Relaxed structures from a DFT study of C on O's site next to Hf on Al's site in Al2O3 (R-3c)

They can include metastable forms, forms that only their symmetry keeps from distorting, and reference structures, such as a clean host or a free molecule. Many lattices were held, and may come from another functional. Learned potentials proposed many of the starting structures, and made any amorphous part.

A supercell with the defect (31 Al, 1 C, 1 Hf and 47 O atoms, charge +1), relaxed in HSE06:
80
Lattice="4.7596 8.2438 0 9.5191 0 0 4.7596 -2.7479 -8.6642" pbc="T T T"
Al 14.221 -0.072 -8.463
Al 9.553 -0.014 -8.456
Al 11.88 4.109 -8.412
Al 16.645 4.164 -8.449
O 14.828 1.436 -7.665
O 5.684 -1.4 -7.609
O 10.436 -1.395 -7.608
O 7.927 -0.239 -7.623
O 12.588 -0.135 -7.606
O 10.225 1.487 -7.582
O 12.768 2.749 -7.562
O 8.106 2.864 -7.579
O 10.254 4.024 -7.569
O 15.013 3.969 -7.559
O 12.644 5.568 -7.595
O 17.372 5.615 -7.593
Al 11.865 1.335 -6.746
Hf 7.039 1.384 -6.737
Al 9.499 5.499 -6.742
Al 14.298 5.488 -6.73
Al 7.161 -1.497 -6.266
Al 11.896 -1.389 -6.263
Al 9.582 2.797 -6.23
Al 14.097 2.786 -6.219
O 13.27 1.321 -5.451
O 4.03 -1.489 -5.424
O 8.807 -1.492 -5.414
O 6.44 -0.084 -5.403
O 11.174 0.085 -5.42
O 8.725 1.376 -5.363
O 11.18 2.638 -5.392
O 8.767 4.234 -5.4
O 13.482 4.291 -5.406
O 10.947 5.462 -5.406
O 15.728 5.502 -5.414
C 6.143 2.484 -5.087
Al 4.782 0.01 -4.631
Al 9.585 -0.044 -4.572
Al 7.109 4.15 -4.515
Al 11.873 4.133 -4.544
Al 11.912 1.382 -4.089
Al 9.51 5.518 -4.094
Al 14.263 5.512 -4.087
Al 7.409 1.425 -4.028
O 5.596 1.658 -3.741
O 12.634 2.887 -3.253
O 15.02 6.997 -3.251
O 3.37 0.036 -3.236
O 8.099 -0.002 -3.23
O 10.28 1.267 -3.223
O 7.944 2.908 -3.177
O 5.677 4.238 -3.156
O 10.452 4.162 -3.229
O 7.878 5.419 -3.241
O 12.619 5.409 -3.232
O 10.247 7.066 -3.225
Al 4.765 2.825 -2.44
Al 9.571 2.778 -2.39
Al 7.129 6.873 -2.414
Al 11.907 6.886 -2.413
Al 9.54 0.008 -1.919
Al 7.153 4.143 -1.902
Al 11.902 4.147 -1.918
Al 4.698 -0.108 -1.844
O 4.077 1.472 -1.173
O 1.674 -0.119 -1.097
O 6.389 -0.081 -1.125
O 8.787 1.473 -1.084
O 6.211 2.739 -1.12
O 10.994 2.752 -1.081
O 4.014 4.015 -1.053
O 8.783 4.003 -1.089
O 6.411 5.621 -1.062
O 11.163 5.623 -1.057
O 8.574 6.824 -1.054
O 13.352 6.888 -1.089
Al 2.398 1.355 -0.271
Al 7.126 1.379 -0.248
Al 4.769 5.519 -0.246
Al 9.486 5.464 -0.234

A supercell with the defect (31 Al, 1 C, 1 Hf and 47 O atoms, charge +1), relaxed in PBEsol:
80
Lattice="4.7596 8.2438 0 9.5191 0 0 4.7596 -2.7479 -8.6642" pbc="T T T"
Al 14.225 -0.072 -8.463
Al 16.647 4.165 -8.45
Al 9.549 -0.01 -8.449
Al 11.88 4.113 -8.414
O 14.819 1.439 -7.659
O 5.687 -1.396 -7.604
O 10.437 -1.395 -7.607
O 7.92 -0.231 -7.61
O 12.589 -0.135 -7.608
O 10.225 1.491 -7.583
O 12.767 2.75 -7.569
O 8.114 2.87 -7.58
O 10.257 4.025 -7.57
O 15.015 3.964 -7.559
O 12.648 5.573 -7.599
O 17.374 5.618 -7.595
Al 11.866 1.336 -6.75
Hf 7.034 1.407 -6.731
Al 9.501 5.499 -6.742
Al 14.299 5.487 -6.731
Al 7.164 -1.486 -6.265
Al 11.898 -1.389 -6.263
Al 9.582 2.795 -6.231
Al 14.099 2.782 -6.226
O 13.271 1.319 -5.454
O 4.033 -1.487 -5.424
O 8.811 -1.493 -5.415
O 6.456 -0.077 -5.379
O 11.177 0.086 -5.421
O 8.728 1.377 -5.366
O 11.185 2.637 -5.394
O 8.768 4.234 -5.402
O 13.485 4.291 -5.411
O 10.948 5.465 -5.407
O 15.731 5.498 -5.415
C 6.131 2.474 -5.079
Al 4.783 0.012 -4.631
Al 9.586 -0.044 -4.573
Al 7.111 4.14 -4.52
Al 11.875 4.133 -4.546
Al 11.912 1.381 -4.09
Al 9.511 5.519 -4.093
Al 14.267 5.51 -4.088
Al 7.401 1.404 -4.035
O 5.583 1.657 -3.737
O 12.631 2.886 -3.252
O 15.023 6.995 -3.251
O 3.372 0.038 -3.237
O 8.105 -0.012 -3.229
O 10.279 1.263 -3.225
O 7.936 2.902 -3.184
O 5.678 4.236 -3.156
O 10.451 4.16 -3.23
O 7.879 5.414 -3.241
O 12.62 5.404 -3.234
O 10.246 7.065 -3.226
Al 4.762 2.826 -2.435
Al 9.566 2.773 -2.394
Al 7.133 6.873 -2.416
Al 11.907 6.88 -2.415
Al 9.541 0.004 -1.918
Al 7.152 4.142 -1.904
Al 11.9 4.144 -1.916
Al 4.701 -0.101 -1.845
O 4.075 1.477 -1.168
O 1.675 -0.12 -1.096
O 6.392 -0.08 -1.128
O 8.788 1.471 -1.088
O 6.21 2.74 -1.12
O 10.991 2.751 -1.077
O 8.785 3.999 -1.093
O 6.413 5.622 -1.065
O 11.162 5.623 -1.058
O 8.573 6.826 -1.057
O 13.351 6.886 -1.089
O 4.013 4.014 -1.05
Al 2.398 1.357 -0.269
Al 7.126 1.381 -0.251
Al 4.771 5.52 -0.248
Al 9.484 5.464 -0.24

A supercell with the defect (31 Al, 1 C, 1 Hf and 47 O atoms, charge +1), relaxed in RPBE:
80
Lattice="4.7596 8.2438 0 9.5191 0 0 4.7596 -2.7479 -8.6642" pbc="T T T"
Al 14.223 -0.075 -8.465
Al 9.555 -0.011 -8.452
Al 16.646 4.168 -8.453
Al 11.881 4.113 -8.415
O 14.812 1.435 -7.657
O 5.685 -1.395 -7.603
O 10.434 -1.398 -7.609
O 7.931 -0.237 -7.613
O 12.589 -0.131 -7.609
O 10.226 1.487 -7.583
O 12.763 2.751 -7.567
O 8.112 2.876 -7.579
O 10.259 4.03 -7.57
O 15.02 3.966 -7.557
O 12.65 5.568 -7.598
O 17.376 5.615 -7.596
Al 11.865 1.336 -6.75
Hf 7.039 1.397 -6.746
Al 9.5 5.5 -6.743
Al 14.3 5.485 -6.732
Al 7.165 -1.492 -6.264
Al 11.897 -1.389 -6.263
Al 9.582 2.798 -6.23
Al 14.099 2.782 -6.223
O 13.275 1.318 -5.454
O 4.03 -1.484 -5.425
O 8.809 -1.49 -5.415
O 6.455 -0.08 -5.38
O 11.174 0.082 -5.421
O 8.73 1.38 -5.366
O 11.182 2.64 -5.393
O 8.764 4.231 -5.401
O 13.482 4.288 -5.409
O 10.951 5.463 -5.407
O 15.735 5.497 -5.416
C 6.14 2.492 -5.094
Al 4.784 0.012 -4.63
Al 9.584 -0.043 -4.572
Al 7.111 4.141 -4.517
Al 11.874 4.132 -4.545
Al 11.912 1.38 -4.09
Al 9.511 5.519 -4.093
Al 14.266 5.51 -4.088
Al 7.393 1.407 -4.039
O 5.581 1.635 -3.71
O 12.632 2.882 -3.252
O 15.024 6.992 -3.251
O 3.366 0.035 -3.238
O 8.099 -0.01 -3.231
O 10.282 1.267 -3.224
O 7.937 2.899 -3.184
O 5.673 4.235 -3.155
O 10.447 4.16 -3.229
O 7.881 5.418 -3.241
O 12.621 5.407 -3.234
O 10.248 7.058 -3.227
Al 4.762 2.821 -2.436
Al 9.566 2.773 -2.395
Al 7.133 6.873 -2.417
Al 11.907 6.881 -2.417
Al 4.703 -0.098 -1.853
Al 9.541 0.004 -1.92
Al 7.151 4.142 -1.904
Al 11.901 4.145 -1.917
O 4.073 1.474 -1.171
O 1.673 -0.116 -1.096
O 6.39 -0.075 -1.131
O 8.786 1.468 -1.088
O 6.214 2.739 -1.12
O 10.997 2.752 -1.075
O 8.782 4.003 -1.093
O 6.412 5.619 -1.065
O 11.161 5.619 -1.056
O 8.579 6.828 -1.057
O 13.355 6.886 -1.091
O 4.01 4.018 -1.048
Al 2.401 1.355 -0.271
Al 7.127 1.38 -0.252
Al 4.771 5.521 -0.249
Al 9.483 5.465 -0.24

A supercell with the defect (31 Al, 1 C, 1 Hf and 47 O atoms, charge +1), relaxed in r2SCAN:
80
Lattice="4.7596 8.2438 0 9.5191 0 0 4.7596 -2.7479 -8.6642" pbc="T T T"
Al 14.221 -0.072 -8.466
Al 9.555 -0.014 -8.459
Al 16.645 4.164 -8.451
Al 11.88 4.11 -8.414
O 14.824 1.436 -7.667
O 5.686 -1.398 -7.607
O 10.438 -1.397 -7.607
O 7.93 -0.244 -7.625
O 12.59 -0.135 -7.607
O 10.226 1.486 -7.583
O 12.766 2.748 -7.565
O 8.111 2.868 -7.581
O 10.256 4.024 -7.569
O 15.012 3.968 -7.56
O 12.646 5.566 -7.595
O 17.375 5.614 -7.593
Al 11.865 1.334 -6.745
Hf 7.043 1.382 -6.75
Al 9.5 5.499 -6.741
Al 14.298 5.488 -6.729
Al 7.161 -1.496 -6.267
Al 11.897 -1.388 -6.264
Al 9.58 2.795 -6.231
Al 14.095 2.786 -6.225
O 13.272 1.324 -5.451
O 4.03 -1.486 -5.423
O 8.805 -1.49 -5.416
O 6.441 -0.082 -5.398
O 11.174 0.086 -5.42
O 8.723 1.377 -5.363
O 11.179 2.639 -5.392
O 8.768 4.235 -5.4
O 13.481 4.29 -5.407
O 10.948 5.464 -5.406
O 15.728 5.503 -5.413
C 6.155 2.504 -5.112
Al 4.782 0.013 -4.625
Al 9.583 -0.043 -4.57
Al 11.874 4.132 -4.544
Al 7.115 4.157 -4.509
Al 11.911 1.382 -4.091
Al 9.513 5.519 -4.095
Al 14.264 5.511 -4.088
Al 7.394 1.421 -4.034
O 5.588 1.629 -3.708
O 12.635 2.885 -3.254
O 15.02 6.995 -3.251
O 3.368 0.034 -3.236
O 8.099 -0.002 -3.232
O 10.28 1.266 -3.224
O 7.94 2.905 -3.18
O 5.678 4.233 -3.158
O 10.451 4.159 -3.229
O 7.88 5.419 -3.24
O 12.619 5.407 -3.234
O 10.248 7.06 -3.225
Al 4.765 2.818 -2.439
Al 9.567 2.776 -2.391
Al 7.129 6.873 -2.413
Al 11.909 6.885 -2.414
Al 9.539 0.007 -1.922
Al 7.151 4.141 -1.903
Al 11.902 4.145 -1.92
Al 4.701 -0.105 -1.85
O 4.076 1.472 -1.171
O 1.671 -0.119 -1.096
O 6.39 -0.081 -1.125
O 8.787 1.472 -1.085
O 6.211 2.739 -1.117
O 10.993 2.751 -1.08
O 4.014 4.016 -1.052
O 8.781 4.004 -1.092
O 6.411 5.621 -1.064
O 11.163 5.621 -1.057
O 8.574 6.827 -1.056
O 13.352 6.887 -1.09
Al 2.398 1.352 -0.272
Al 7.127 1.378 -0.247
Al 4.77 5.519 -0.246
Al 9.485 5.464 -0.237
